Relaxed surfaces of AgAlI4 (I-4)

Miller indices refer to the conventional cell with roughly a = 6.5 Å, c = 11.6 Å. A slab's termination, or an adsorbate's site, needn't be the most stable one. Unless it was free, the lattice is the bulk crystal's, which may come from another functional.

A (100) slab (5 Ag, 5 Al and 20 I atoms), relaxed in r2SCAN:
30
Lattice="6.5055 0 0 0 11.7096 0 0 0 30.5804" pbc="T T F"
I 4.536 1.393 7.23
I 1.605 4.321 7.308
Al 3.124 2.96 8.725
Ag 6.067 0.636 9.393
I 4.806 4.312 10.129
I 1.374 7.297 10.436
I 1.909 1.488 10.482
I 4.86 10.101 10.598
Ag 3.253 5.795 11.989
Al 6.482 8.721 12.031
I 1.554 10.17 13.429
I 5.064 7.302 13.616
I 4.671 1.469 13.713
I 1.671 4.329 13.874
Al 3.253 2.907 15.29
Ag 0 11.667 15.29
I 4.834 4.329 16.706
I 1.834 1.469 16.867
I 1.442 7.302 16.965
I 4.952 10.17 17.152
Al 0.024 8.721 18.55
Ag 3.252 5.795 18.591
I 1.646 10.101 19.983
I 4.596 1.488 20.099
I 5.132 7.297 20.144
I 1.7 4.312 20.451
Ag 0.439 0.636 21.187
Al 3.382 2.96 21.855
I 4.901 4.321 23.273
I 1.97 1.393 23.35

A (112) slab (4 Ag, 4 Al and 16 I atoms), relaxed in r2SCAN with the first 8 atoms held:
24
Lattice="7.4458 0 0 0 9.2002 0 0 0 28.774" pbc="T T F"
Ag 4.604 4.6 11.791
Al 0.881 6.9 11.791
I 0.69 6.781 14.34
I 4.438 0.178 14.434
I 0.47 2.419 14.62
I 4.291 4.422 14.622
Ag 1.762 0 15.408
Al 5.485 2.3 15.408
I 2.841 0.209 7.197
I 2.667 4.447 7.221
I 6.294 2.537 7.332
Al 3.839 2.423 8.092
Ag 0.559 0.766 8.659
I 3.596 2.203 10.651
I 7.269 4.812 10.773
I 3.304 7.039 11.012
I 7.059 9.018 11.062
I 1.656 4.787 17.941
I 5.29 2.276 17.963
Ag 6.325 4.859 18.148
I 1.355 9.009 18.219
I 5.001 7.219 18.515
Al 2.505 6.9 19.158
I 2.146 6.746 21.609

A (213) slab (5 Ag, 5 Al and 20 I atoms), relaxed in r2SCAN with the first 12 atoms held:
30
Lattice="7.4458 0 0 2.842 14.2664 0 0 0 27.6457" pbc="T T F"
I 7.28 3.952 11.865
I 3.312 6.073 12.613
Ag 4.604 3.533 12.762
I 7.133 8.009 13.123
Al 8.327 5.758 13.345
I 3.532 10.363 13.448
I 7.28 12.851 14.198
I 0.47 0.706 14.946
Ag 4.604 12.432 15.095
I 4.291 2.643 15.455
Al 5.485 0.391 15.678
I 8.136 4.996 15.78
I 2.83 0.487 7.159
I 6.303 2.673 7.896
I 2.673 4.56 8.259
Al 3.846 2.384 8.612
Ag 0.579 0.65 8.769
I 2.802 9.369 9.471
I 6.204 11.553 10.233
I 9.946 13.351 10.838
I 3.6 1.513 11.015
Ag 7.958 9.505 10.997
Al 3.809 11.148 11.044
I 4.493 7.419 16.441
Ag 1.716 7.453 16.664
I 7.838 9.719 17.39
I 4.151 11.447 17.722
Al 5.387 9.224 18.081
I 8.156 14.008 18.084
I 5.184 8.461 20.433

A (101) slab (3 Ag, 3 Al and 12 I atoms), relaxed in r2SCAN with the first 6 atoms held:
18
Lattice="6.5055 0 0 -3.2527 6.6977 0 0 0 29.7805" pbc="T T F"
I 1.416 5.622 12.887
Ag 3.253 3.538 13.542
I 1.668 1.333 14.418
Al 0 6.097 14.964
I -1.416 4.082 15.657
I 1.585 6.655 16.894
I 4.458 1.881 7.178
I 1.493 4.38 8.59
Ag 5.976 0.214 8.815
Al 3.12 2.536 9.294
I 1.83 0.48 10.141
I 4.776 3.15 11.101
I 1.494 2.437 18.512
Ag 3.237 0.427 19.467
I -1.547 4.804 19.948
Al 0.115 2.97 20.652
I 5.271 0.879 21.304
I 1.59 3.581 22.557
